Relaxed surfaces of Zr4Zn2O (Fd-3m)

Miller indices refer to the conventional cell with roughly a = 12.4 Å. A slab's termination, or an adsorbate's site, needn't be the most stable one. Unless it was free, the lattice is the bulk crystal's, which may come from another functional.

A (511) slab (20 O, 40 Zn and 80 Zr atoms), relaxed in r2SCAN with the first 45 atoms held:
140
Lattice="8.7912 0 0 -4.3956 22.8403 0 0 0 26.6146" pbc="T T F"
Zr -2.198 14.583 11.224
Zr -0.575 7.06 11.481
Zr 4.971 7.06 11.481
Zn 2.198 11.561 11.588
Zr 2.198 2.961 11.937
O 6.593 2.961 11.937
O 0 14.381 11.937
O 4.396 14.381 11.937
Zn -2.198 17.201 12.285
Zr 0.575 21.702 12.392
Zr 3.821 21.702 12.392
Zr 2.198 14.179 12.649
Zn 0.611 4.958 12.951
Zn 3.785 4.958 12.951
Zr 6.593 9.507 13.018
Zr -0.575 12.396 12.99
Zr 4.971 12.396 12.99
Zr 2.198 7.19 13.133
O 6.593 7.19 13.133
Zn 2.198 16.966 13.117
Zr 0 18.611 13.133
Zr 4.396 18.611 13.133
Zn -2.198 20.255 13.149
Zr 6.593 4.874 13.248
Zr 4.971 1.984 13.276
Zr 8.216 1.984 13.276
Zn 0.611 9.423 13.315
Zn 3.785 9.423 13.315
Zr 2.198 0.202 13.616
Zr -0.575 15.519 13.874
Zr 4.971 15.519 13.874
Zn 2.198 20.02 13.981
O 0 0 14.329
O 4.396 0 14.329
O -2.198 11.42 14.329
Zr 2.198 11.42 14.329
Zn 2.198 2.82 14.678
Zr -0.575 7.321 14.785
Zr 4.971 7.321 14.785
Zr 2.198 22.639 15.042
Zn 0.611 13.417 15.343
Zn 3.785 13.417 15.343
Zr -2.198 17.966 15.411
Zr -3.821 20.856 15.383
Zr -0.575 20.856 15.383
Zn 2.198 22.53 7.101
Zn 6.593 3.708 7.756
Zr 0.589 4.877 7.758
Zr 3.807 4.877 7.758
Zr -2.198 20.205 8.086
Zn -0.915 10.669 8.183
Zn 5.311 10.669 8.183
Zr 4.787 1.73 8.333
Zr 8.399 1.73 8.333
Zr 0.626 18.37 8.293
Zr 3.769 18.37 8.293
Zr -2.198 13.204 8.367
Zr 2.198 15.325 8.431
Zn 2.198 0.329 8.539
Zr 0.586 7.888 8.545
Zr 3.81 7.888 8.545
Zn -0.634 15.438 8.453
Zn 5.029 15.438 8.453
Zr 2.198 10.853 8.631
O 2.198 13.086 8.638
Zr 6.593 6.094 8.982
Zn 2.198 2.926 9.074
Zr 0.546 21.506 9.13
Zr 3.849 21.506 9.13
Zr -2.198 17.404 9.459
O 0.046 5.902 9.624
O 4.35 5.902 9.624
Zn 6.593 8.767 9.649
O 2.198 17.306 9.602
Zr 0.512 13.252 9.976
Zr 3.884 13.252 9.976
Zr 2.198 5.697 10.331
Zr -0.607 3.886 10.547
Zr 5.002 3.886 10.547
Zn -0.622 19.365 10.557
Zn 5.017 19.365 10.557
Zr 6.593 1.002 10.719
Zn 2.198 8.53 10.714
Zr -0.027 10.159 10.725
Zr 4.423 10.159 10.725
Zn -2.198 11.837 10.71
Zn 0.601 1.006 10.83
Zn 3.794 1.006 10.83
O 2.198 21.536 10.774
Zr -2.198 21.599 10.802
Zr 0.564 16.377 10.877
Zr 3.831 16.377 10.877
Zr 2.198 19.26 10.879
Zr -0.035 4.198 15.542
Zr 4.43 4.198 15.542
Zn 2.198 5.786 15.48
O -2.198 15.654 15.53
Zr 2.198 15.662 15.505
Zn 6.593 2.526 15.563
Zr -0.56 10.468 15.685
Zr 4.956 10.468 15.685
Zr -2.198 13.324 15.669
Zn 0.627 17.911 15.68
Zn 3.768 17.911 15.68
Zr 2.198 8.598 15.958
Zr 0.493 1.142 16.3
Zr 3.903 1.142 16.3
Zn 6.593 5.65 16.447
O 0.015 8.42 16.655
O 4.381 8.42 16.655
Zr 2.198 19.908 16.741
O -2.198 19.96 16.687
Zn 2.198 11.149 17.109
Zr 6.593 8.291 17.299
Zr -0.559 15.798 17.26
Zr 4.955 15.798 17.26
O 2.198 1.331 17.637
Zr 2.198 3.56 17.683
Zr 0.585 6.442 17.791
Zr 3.811 6.442 17.791
Zn 0.594 21.775 17.844
Zn 3.801 21.775 17.844
Zr 6.593 1.129 17.896
Zr 0.005 12.568 17.899
Zr 4.391 12.568 17.899
Zn 2.198 14.334 17.855
Zr -2.198 21.974 17.856
Zr -0.622 18.92 18.011
Zr 5.018 18.92 18.011
Zn 5.308 3.66 18.084
Zn 7.879 3.66 18.084
Zn 6.593 10.971 18.111
Zr 2.198 17.173 18.223
Zr 0.501 9.435 18.537
Zr 3.895 9.435 18.537
O 2.198 5.418 18.631
Zn -2.198 13.907 18.634
O 0.147 17.167 18.712
O 4.249 17.167 18.712
Zr 6.593 5.962 19.133

A (211) slab (20 O, 40 Zn and 80 Zr atoms), relaxed in r2SCAN with the first 43 atoms held:
140
Lattice="8.7912 0 0 0 21.5341 0 0 0 27.0251" pbc="T T F"
Zr 4.971 4.956 11.639
Zr 8.216 4.956 11.639
Zr 4.971 21.106 11.639
Zr 8.216 21.106 11.639
Zn 5.007 12.312 11.659
Zn 8.18 12.312 11.659
Zr 2.198 6.75 11.912
Zr 2.198 12.134 11.912
Zn 2.198 19.49 11.87
Zr 2.198 3.589 12.576
O 6.593 3.589 12.576
Zn 6.593 9.721 12.576
O 2.198 14.356 12.576
Zr 6.593 14.356 12.576
Zn 6.593 18.991 12.576
Zr 2.198 0.428 13.24
Zr 2.198 16.578 13.24
Zn 2.198 9.222 13.281
Zr 4.971 2.222 13.513
Zr 8.216 2.222 13.513
Zr 4.971 7.606 13.513
Zr 8.216 7.606 13.513
Zn 5.007 16.4 13.492
Zn 8.18 16.4 13.492
O 0 0 13.845
O 4.396 0 13.845
Zr 0 10.767 13.845
Zr 4.396 10.767 13.845
Zn 0.611 5.134 14.197
Zn 3.785 5.134 14.197
Zr 0.575 13.928 14.177
Zr 3.821 13.928 14.177
Zr 0.575 19.312 14.177
Zr 3.821 19.312 14.177
Zr 6.593 4.956 14.449
Zn 6.593 12.312 14.408
Zr 6.593 21.106 14.449
Zn 2.198 2.543 15.113
Zr 2.198 7.178 15.113
O 6.593 7.178 15.113
Zn 2.198 11.813 15.113
O 2.198 17.945 15.113
Zr 6.593 17.945 15.113
Zn 6.593 2.26 7.294
Zr 2.198 17.591 7.415
Zn 6.593 11.535 7.56
Zr 6.593 7.312 7.669
O 2.198 7.352 7.908
O 6.593 17.637 7.862
Zr 2.198 9.357 8.272
Zn 4.998 9.413 8.336
Zn 8.189 9.413 8.336
Zr 2.198 14.745 8.29
Zr 4.936 16.53 8.436
Zr 8.251 16.53 8.436
Zr 4.927 0.503 8.616
Zr 8.26 0.503 8.616
Zn 2.198 2.232 8.623
Zr 4.581 3.58 8.753
Zr 8.606 3.58 8.753
O 0.059 14.35 8.845
O 4.336 14.35 8.845
Zn 0.71 19.385 8.96
Zn 3.686 19.385 8.96
Zr 0.553 6.837 9.083
Zr 3.843 6.837 9.083
Zr 0.587 12.168 9.125
Zr 3.808 12.168 9.125
Zn 6.593 5.242 9.29
Zr 6.593 13.842 9.33
Zr 6.593 19.215 9.263
Zn 2.198 4.547 9.968
O 2.198 10.794 10.017
Zn 2.198 16.895 10.018
Zr 6.593 10.803 10.052
Zr 2.198 21.504 10.067
O 6.593 21.509 10.06
Zr 6.593 2.24 10.726
Zr 6.593 7.643 10.714
Zn 6.593 16.348 10.728
Zn 0.6 2.067 10.922
Zn 3.796 2.067 10.922
Zr 0.57 9.435 10.972
Zr 3.826 9.435 10.972
Zr 0.565 14.781 11.01
Zr 3.831 14.781 11.01
O 0.001 7.189 11.291
O 4.395 7.189 11.291
Zr 4.401 17.959 11.27
Zr 8.786 17.959 11.27
Zr 6.593 14.814 15.743
Zn 6.593 2.042 15.783
Zr 6.593 9.376 15.778
Zr 0.572 0.456 16.035
Zr 3.823 0.456 16.035
Zn 0.616 9.226 16.06
Zn 3.78 9.226 16.06
Zr 0.603 16.595 16.117
Zr 3.793 16.595 16.117
Zr 4.451 3.623 16.447
Zr 8.736 3.623 16.447
O 4.432 14.347 16.363
O 8.755 14.347 16.363
Zr 4.966 6.727 16.683
Zr 8.221 6.727 16.683
Zr 4.943 12.106 16.707
Zr 8.244 12.106 16.707
Zn 5.024 19.487 16.783
Zn 8.163 19.487 16.783
Zr 2.198 13.9 16.948
Zr 2.198 19.374 16.9
Zn 2.198 5.169 16.964
O 2.198 0.031 17.603
O 6.593 10.796 17.615
Zr 6.593 0.085 17.653
Zr 2.198 10.749 17.743
Zn 6.593 17.038 17.779
Zr 2.198 2.351 18.224
Zn 6.593 4.446 18.197
Zr 2.198 7.717 18.335
Zr 5.017 14.716 18.5
Zr 8.17 14.716 18.5
Zr 5.002 9.442 18.559
Zr 8.185 9.442 18.559
Zn 2.198 15.987 18.668
Zn 5.115 2.232 18.808
Zn 8.072 2.232 18.808
O 0.007 7.272 18.9
O 4.389 7.272 18.9
Zr 0.363 17.994 18.886
Zr 4.032 17.994 18.886
Zr 0.558 21.078 19.054
Zr 3.838 21.078 19.054
Zr 0.58 5.078 19.176
Zr 3.816 5.078 19.176
Zr 6.593 6.982 19.218
Zn 6.593 19.313 19.157
Zn 0.7 12.379 19.323
Zn 3.695 12.379 19.323
Zr 6.593 12.208 19.402

A (110) slab (12 O, 24 Zn and 48 Zr atoms), relaxed in r2SCAN with the first 34 atoms held:
84
Lattice="8.7912 0 0 0 12.4327 0 0 0 28.1869" pbc="T T F"
Zn 6.593 0.432 11.896
Zr 0.575 4.662 11.932
Zr 3.821 4.662 11.932
Zr 4.971 7.77 11.932
Zr 8.216 7.77 11.932
Zn 2.198 12.001 11.896
O 2.198 3.108 12.507
Zr 6.593 3.108 12.507
Zr 2.198 9.325 12.507
O 6.593 9.325 12.507
Zr 0.575 1.554 13.082
Zr 3.821 1.554 13.082
Zn 6.593 5.784 13.118
Zn 2.198 6.648 13.118
Zr 4.971 10.879 13.082
Zr 8.216 10.879 13.082
O 0 0 14.704
O 4.396 0 14.704
Zr 6.593 0.741 14.704
Zn 5.007 3.54 14.704
Zn 8.18 3.54 14.704
Zr 2.198 3.849 14.704
Zr 0 6.216 14.704
Zr 4.396 6.216 14.704
Zr 6.593 8.584 14.704
Zn 0.611 8.892 14.704
Zn 3.785 8.892 14.704
Zr 2.198 11.692 14.704
Zr 0.575 1.554 16.327
Zr 3.821 1.554 16.327
Zn 6.593 5.784 16.291
Zn 2.198 6.648 16.291
Zr 4.971 10.879 16.327
Zr 8.216 10.879 16.327
Zn 2.198 6.843 7.593
Zr 0.459 1.827 7.685
Zr 3.936 1.827 7.685
Zr 4.955 10.843 7.753
Zr 8.232 10.843 7.753
Zr 6.593 3.725 7.884
O 2.198 3.216 8.13
O 6.593 9.312 8.126
Zr 2.198 9.525 8.127
Zn 2.198 12.219 8.237
Zn 6.593 0.76 8.413
Zr 4.99 7.81 8.714
Zr 8.197 7.81 8.714
Zr 0.617 4.712 8.775
Zr 3.778 4.712 8.775
Zr 0.035 0.04 10.224
Zr 4.361 0.04 10.224
Zn 5.163 2.713 10.162
Zn 8.024 2.713 10.162
Zr 6.593 5.537 10.244
Zr 2.198 2.369 10.296
O 0.001 6.253 10.333
O 4.394 6.253 10.333
Zr 2.198 7.027 10.274
Zn 0.605 9.766 10.335
Zn 3.791 9.766 10.335
Zr 6.593 10.09 10.337
O 2.198 3.085 16.896
O 6.593 9.35 16.874
Zr 6.593 3.171 17.007
Zr 2.198 9.26 16.993
Zn 6.593 0.468 17.463
Zr 0.566 4.651 17.508
Zr 3.83 4.651 17.508
Zr 4.953 7.792 17.505
Zr 8.234 7.792 17.505
Zn 2.198 11.988 17.512
O 0.004 6.223 18.864
O 4.392 6.223 18.864
Zr 4.476 0.042 19.031
Zr 8.711 0.042 19.031
Zr 2.198 2.184 19.001
Zr 6.593 5.586 19.045
Zr 2.198 6.867 19.044
Zr 6.593 10.129 18.983
Zn 5.083 2.777 19.271
Zn 8.103 2.777 19.271
Zn 0.702 9.78 19.28
Zn 3.694 9.78 19.28
Zn 2.198 11.597 20.338

A (221) slab (20 O, 40 Zn and 80 Zr atoms), relaxed in r2SCAN with the first 48 atoms held:
140
Lattice="8.7912 0 0 0 26.3737 0 0 0 25.3847" pbc="T T F"
Zr 2.198 13.954 10.879
Zn 2.198 8.67 11.064
Zn 6.593 7.855 11.352
Zr 6.593 25.607 11.421
Zn 0.611 25.316 11.524
Zn 3.785 25.316 11.524
Zr 0.575 16.658 11.644
Zr 3.821 16.658 11.644
O 2.198 5.128 11.668
Zr 6.593 5.128 11.668
O 2.198 18.315 11.668
Zr 6.593 18.315 11.668
Zr 0.575 19.972 11.692
Zr 3.821 19.972 11.692
Zn 0.611 11.314 11.812
Zn 3.785 11.314 11.812
Zr 6.593 11.023 11.915
Zn 6.593 2.401 11.984
Zn 2.198 1.587 12.272
Zr 2.198 22.677 12.457
Zr 0.575 3.855 12.729
Zr 3.821 3.855 12.729
Zr 0 8.791 12.704
Zr 4.396 8.791 12.704
Zr 4.971 13.728 12.68
Zr 8.216 13.728 12.68
O 0 21.978 12.704
O 4.396 21.978 12.704
Zr 6.593 21.28 12.951
Zn 6.593 15.996 13.136
Zn 2.198 15.181 13.424
Zr 2.198 6.559 13.494
Zn 5.007 6.268 13.596
Zn 8.18 6.268 13.596
Zr 2.198 12.454 13.74
O 6.593 12.454 13.74
Zr 4.971 23.984 13.716
Zr 8.216 23.984 13.716
Zr 2.198 25.641 13.74
O 6.593 25.641 13.74
Zr 4.971 0.924 13.765
Zr 8.216 0.924 13.765
Zn 5.007 18.64 13.884
Zn 8.18 18.64 13.884
Zr 2.198 18.349 13.987
Zn 2.198 9.728 14.056
Zn 6.593 8.913 14.344
Zr 6.593 3.629 14.53
Zr 6.593 3.972 7.377
Zr 0.492 2.381 7.547
Zr 3.903 2.381 7.547
O 2.198 3.872 7.533
Zn 0.709 23.006 7.641
Zn 3.686 23.006 7.641
Zr 0.628 5.484 7.679
Zr 3.767 5.484 7.679
Zr 6.593 17.308 7.664
Zn 6.593 14.576 7.795
Zr 6.593 22.664 7.891
Zn 2.198 13.404 8.215
Zr 2.198 8.01 8.409
Zn 6.593 1.405 8.537
Zr 4.423 20.508 8.528
Zr 8.764 20.508 8.528
O 0.016 7.393 8.633
O 4.379 7.393 8.633
Zr 0.505 15.601 8.627
Zr 3.89 15.601 8.627
Zr 4.976 25.419 8.638
Zr 8.21 25.419 8.638
Zn 2.198 0.592 8.777
Zr 6.593 6.623 8.783
Zr 2.198 18.243 9.395
Zr 2.198 10.951 9.506
Zn 4.944 18.043 9.55
Zn 8.243 18.043 9.55
Zr 4.935 9.386 9.585
Zr 8.252 9.386 9.585
O 6.593 11.028 9.609
Zr 5.006 12.669 9.642
Zr 8.181 12.669 9.642
O 6.593 24.139 9.641
Zr 2.198 24.307 9.566
Zn 5.04 4.031 9.691
Zn 8.147 4.031 9.691
Zn 2.198 21.484 9.835
Zr 2.198 3.732 9.866
Zn 6.593 20.621 10.164
Zr 6.593 15.36 10.373
Zr 4.402 1.44 10.492
Zr 8.785 1.44 10.492
O 0.009 14.676 10.649
O 4.386 14.676 10.649
Zr 0.549 6.432 10.662
Zr 3.847 6.432 10.662
Zr 4.962 22.888 10.664
Zr 8.224 22.888 10.664
O 4.413 2.938 14.739
O 8.774 2.938 14.739
Zr 0.553 21.059 14.74
Zr 3.843 21.059 14.74
Zr 4.93 11.214 14.813
Zr 8.257 11.214 14.813
Zr 4.473 16.121 14.872
Zr 8.714 16.121 14.872
Zr 2.198 2.302 15.008
Zn 2.198 23.343 15.249
Zr 6.593 13.875 15.489
Zn 6.593 22.385 15.518
O 2.198 19.786 15.706
Zr 0.597 4.937 15.786
Zr 3.798 4.937 15.786
O 2.198 6.562 15.8
Zr 0.536 8.201 15.8
Zr 3.86 8.201 15.8
Zr 6.593 6.727 15.891
Zn 0.787 13.636 15.86
Zn 3.609 13.636 15.86
Zr 6.593 19.583 15.861
Zn 0.759 25.957 16.041
Zn 3.636 25.957 16.041
Zr 6.593 25.683 16.065
Zr 2.198 10.876 16.538
Zn 2.198 15.866 16.469
Zn 6.593 16.876 16.499
Zr 4.991 1.911 16.692
Zr 8.196 1.911 16.692
O 0.027 10.119 16.664
O 4.369 10.119 16.664
Zr 0.624 18.501 16.766
Zr 3.771 18.501 16.766
Zr 4.438 23.398 16.774
Zr 8.749 23.398 16.774
Zr 6.593 9.756 16.936
Zn 6.593 4.309 17.111
O 6.593 0.94 17.47
Zn 2.198 3.039 17.483
Zr 2.198 21.121 17.495
Zn 5.092 20.865 17.766
Zn 8.095 20.865 17.766

A (221) slab (20 O, 40 Zn and 80 Zr atoms), relaxed in r2SCAN with the first 48 atoms held:
140
Lattice="8.7912 0 0 0 26.3737 0 0 0 25.2407" pbc="T T F"
Zr 2.198 13.954 10.879
Zn 2.198 8.67 11.064
Zn 6.593 7.855 11.352
Zr 6.593 25.607 11.421
Zn 0.611 25.316 11.524
Zn 3.785 25.316 11.524
Zr 0.575 16.658 11.644
Zr 3.821 16.658 11.644
O 2.198 5.128 11.668
Zr 6.593 5.128 11.668
O 2.198 18.315 11.668
Zr 6.593 18.315 11.668
Zr 0.575 19.972 11.692
Zr 3.821 19.972 11.692
Zn 0.611 11.314 11.812
Zn 3.785 11.314 11.812
Zr 6.593 11.023 11.915
Zn 6.593 2.401 11.984
Zn 2.198 1.587 12.272
Zr 2.198 22.677 12.457
Zr 0.575 3.855 12.729
Zr 3.821 3.855 12.729
Zr 0 8.791 12.704
Zr 4.396 8.791 12.704
Zr 4.971 13.728 12.68
Zr 8.216 13.728 12.68
O 0 21.978 12.704
O 4.396 21.978 12.704
Zr 6.593 21.28 12.951
Zn 6.593 15.996 13.136
Zn 2.198 15.181 13.424
Zr 2.198 6.559 13.494
Zn 5.007 6.268 13.596
Zn 8.18 6.268 13.596
Zr 2.198 12.454 13.74
O 6.593 12.454 13.74
Zr 4.971 23.984 13.716
Zr 8.216 23.984 13.716
Zr 2.198 25.641 13.74
O 6.593 25.641 13.74
Zr 4.971 0.924 13.765
Zr 8.216 0.924 13.765
Zn 5.007 18.64 13.884
Zn 8.18 18.64 13.884
Zr 2.198 18.349 13.987
Zn 2.198 9.728 14.056
Zn 6.593 8.913 14.344
Zr 6.593 3.629 14.53
Zr 6.593 3.976 7.372
Zr 0.49 2.387 7.544
Zr 3.905 2.387 7.544
O 2.198 3.873 7.528
Zn 0.726 23.05 7.599
Zn 3.67 23.05 7.599
Zr 0.626 5.48 7.682
Zr 3.77 5.48 7.682
Zr 6.593 17.225 7.73
Zn 6.593 14.506 7.821
O 2.198 16.666 7.897
Zr 6.593 22.723 7.881
Zn 2.198 13.295 8.289
Zr 2.198 8.004 8.399
Zn 6.593 1.414 8.549
O 0.015 7.389 8.632
O 4.381 7.389 8.632
Zr 0.551 15.669 8.622
Zr 3.845 15.669 8.622
Zr 4.416 20.575 8.554
Zr 8.771 20.575 8.554
Zr 4.978 25.425 8.634
Zr 8.209 25.425 8.634
Zn 2.198 0.599 8.77
Zr 6.593 6.619 8.784
Zr 2.198 18.248 9.326
Zr 2.198 10.899 9.533
Zr 4.934 9.375 9.583
Zr 8.253 9.375 9.583
O 6.593 11.02 9.605
Zr 4.994 12.638 9.631
Zr 8.193 12.638 9.631
Zn 4.941 18.094 9.555
Zn 8.246 18.094 9.555
Zr 2.198 24.316 9.561
Zn 5.042 4.028 9.691
Zn 8.145 4.028 9.691
O 6.593 24.148 9.651
Zr 2.198 3.731 9.866
Zn 2.198 21.505 9.856
Zn 6.593 20.627 10.168
Zr 6.593 15.343 10.359
Zr 4.397 1.436 10.493
Zr 8.79 1.436 10.493
O 4.4 14.664 10.628
O 8.787 14.664 10.628
Zr 0.549 6.431 10.664
Zr 3.847 6.431 10.664
Zr 4.959 22.896 10.666
Zr 8.228 22.896 10.666
O 4.429 2.922 14.735
O 8.757 2.922 14.735
Zr 0.554 21.064 14.742
Zr 3.842 21.064 14.742
Zr 4.929 11.21 14.816
Zr 8.258 11.21 14.816
Zr 4.474 16.121 14.872
Zr 8.713 16.121 14.872
Zr 2.198 2.287 14.995
Zn 2.198 23.349 15.275
Zr 6.593 13.873 15.488
Zn 6.593 22.378 15.52
O 2.198 19.79 15.71
Zr 0.604 4.914 15.782
Zr 3.792 4.914 15.782
O 2.198 6.556 15.792
Zr 0.538 8.188 15.796
Zr 3.858 8.188 15.796
Zr 6.593 6.673 15.918
Zn 0.786 13.635 15.863
Zn 3.609 13.635 15.863
Zr 6.593 19.575 15.867
Zr 6.593 25.72 16.008
Zn 0.752 25.982 16.071
Zn 3.643 25.982 16.071
Zr 2.198 10.864 16.538
Zn 2.198 15.87 16.468
Zn 6.593 16.87 16.503
Zr 5.001 1.94 16.706
Zr 8.186 1.94 16.706
O 0.027 10.106 16.664
O 4.368 10.106 16.664
Zr 0.629 18.5 16.768
Zr 3.767 18.5 16.768
Zr 4.464 23.444 16.797
Zr 8.723 23.444 16.797
Zr 6.593 9.738 16.927
Zn 6.593 4.204 17.189
Zn 2.198 3.078 17.511
Zr 2.198 21.149 17.488
Zn 5.081 20.888 17.744
Zn 8.105 20.888 17.744

A (531) slab (20 O, 40 Zn and 80 Zr atoms), relaxed in r2SCAN with the first 55 atoms held:
140
Lattice="15.2269 0 0 -2.5378 15.0139 0 0 0 25.532" pbc="T T F"
Zr 11.088 6.348 10.927
Zr 6.013 2.64 10.952
Zn 4.159 12.643 11.038
O 3.807 1.93 11.052
O 11.42 1.93 11.052
Zn 0.916 6.232 11.067
O 2.538 9.437 11.052
Zr 10.151 9.437 11.052
Zr 1.601 1.221 11.153
Zr 9.214 12.526 11.178
Zr 3.475 7.359 11.477
Zr 9.214 2.231 11.703
Zr 3.202 4.065 11.727
Zn 8.53 7.305 11.651
Zn 6.908 14.037 11.797
Zn 12.689 8.937 11.971
Zr 12.025 13.951 11.953
Zr 0 3.861 12.103
O 7.613 3.861 12.103
Zr -1.269 11.368 12.103
Zr 6.345 11.368 12.103
Zn 0 13.798 12.235
Zr 0.664 8.784 12.253
Zn 5.781 8.699 12.409
Zr 12.025 3.656 12.479
Zr 6.013 5.491 12.503
Zn 6.697 0.417 12.556
Zr 11.752 0.363 12.729
Zr 3.475 10.209 13.029
Zn 14.311 1.49 13.14
Zr 13.626 6.501 13.053
O 3.807 5.791 13.154
O 11.42 5.791 13.154
Zn 8.53 10.092 13.168
Zr 2.538 13.298 13.154
O 10.151 13.298 13.154
Zr 4.139 1.373 13.279
Zr 9.214 5.082 13.255
Zr 11.088 11.219 13.579
Zr 1.601 6.092 13.805
Zr 10.815 7.926 13.829
Zn 0.916 11.166 13.752
Zn 1.832 2.884 13.898
Zr 6.949 2.798 14.055
Zn 5.076 12.798 14.073
Zr 1.269 0.214 14.205
Zr 8.882 0.214 14.205
O 0 7.721 14.205
Zr 7.613 7.721 14.205
Zn 10.151 2.645 14.337
Zr 8.277 12.645 14.354
Zn -1.832 12.559 14.511
Zr 4.412 7.517 14.58
Zr 13.626 9.351 14.605
Zn 14.311 4.277 14.657
Zn 6.778 6.452 7.616
Zr 6.429 9.66 7.631
Zn 12.794 1.133 7.678
Zr 12.576 11.529 7.776
Zr 13.747 3.57 7.851
Zr 12.156 6.135 8.014
Zr 0.433 0.945 8.121
Zn 5.83 0.886 8.065
Zr 6.346 3.592 8.054
O 5.111 11.32 8.098
Zn 4.197 7.783 8.22
Zr 9.54 11.076 8.344
Zr 3.394 12.697 8.381
Zn -0.039 5.824 8.462
Zr 9.155 7.696 8.652
Zn 11.736 8.98 8.69
Zn 8.556 2.225 8.893
Zr 3.567 2.455 8.908
Zr 2.659 5.593 8.973
O 10.25 5.656 9.016
O 8.828 13.11 9.001
Zr 11.047 13.797 8.997
Zr 6.628 12.493 9.136
Zr 1.596 8.515 9.192
O 1.362 13.06 9.184
Zn 0.881 3.443 9.425
Zr 11.008 3.537 9.377
Zn -0.834 10.278 9.488
Zr -0.865 13.404 9.5
Zr 10.822 0.213 9.623
Zn 5.12 5.111 9.87
Zr 4.372 10.12 9.87
Zr 5.02 14.942 9.914
Zr 8.242 4.907 10.038
Zr 6.342 7.6 9.963
Zr 13.89 7.564 10.03
Zn 7.651 10.021 10.062
O 12.681 15.006 10.069
Zn 13.371 4.811 10.294
Zr 1.896 14.79 10.341
Zr 13.562 1.644 10.366
Zn 11.821 11.517 10.382
Zr 1.556 11.492 10.62
Zr 4.141 4.238 14.805
Zr 11.072 14.063 15.095
O 5.112 2.163 15.203
Zn 6.723 5.349 15.232
O 3.828 9.652 15.198
Zr 6.046 10.368 15.201
Zr 12.754 2.079 15.312
Zr 1.64 8.951 15.299
O 11.431 9.574 15.267
Zr 11.671 5.208 15.364
Zn 0.927 13.952 15.445
Zr 6.088 0.015 15.733
Zr 9.222 9.891 15.869
Zr 3.279 11.773 15.982
Zr -0.61 6.67 16.121
Zn 8.403 14.987 16.133
Zn 9.314 6.863 16.156
O 7.673 11.586 16.239
Zr 3.204 1.577 16.323
Zr 8.886 4.136 16.27
Zr 1.276 4.085 16.353
Zr 0.028 11.551 16.353
Zn 0.133 1.583 16.624
Zn 2.445 6.574 16.572
Zr 12.051 11.253 16.639
Zn 8.584 1.397 16.723
Zr 6.066 13.187 16.654
Zr 11.786 7.866 16.782
Zn 6.823 8.169 16.824
O 4.065 13.407 16.985
Zr 6.079 2.962 17.081
O 12.866 5.936 17.125
Zr -1.649 13.967 17.08
Zr 5.057 6.034 17.235
Zr 9.399 12.556 17.201
Zn 10.917 2.413 17.298
Zr 4.059 8.91 17.292
Zn -1.027 9.246 17.29
O 11.47 13.352 17.306
Zr 13.516 3.957 17.498
Zr 13.191 0.361 17.814
Zn 3.585 3.871 17.907
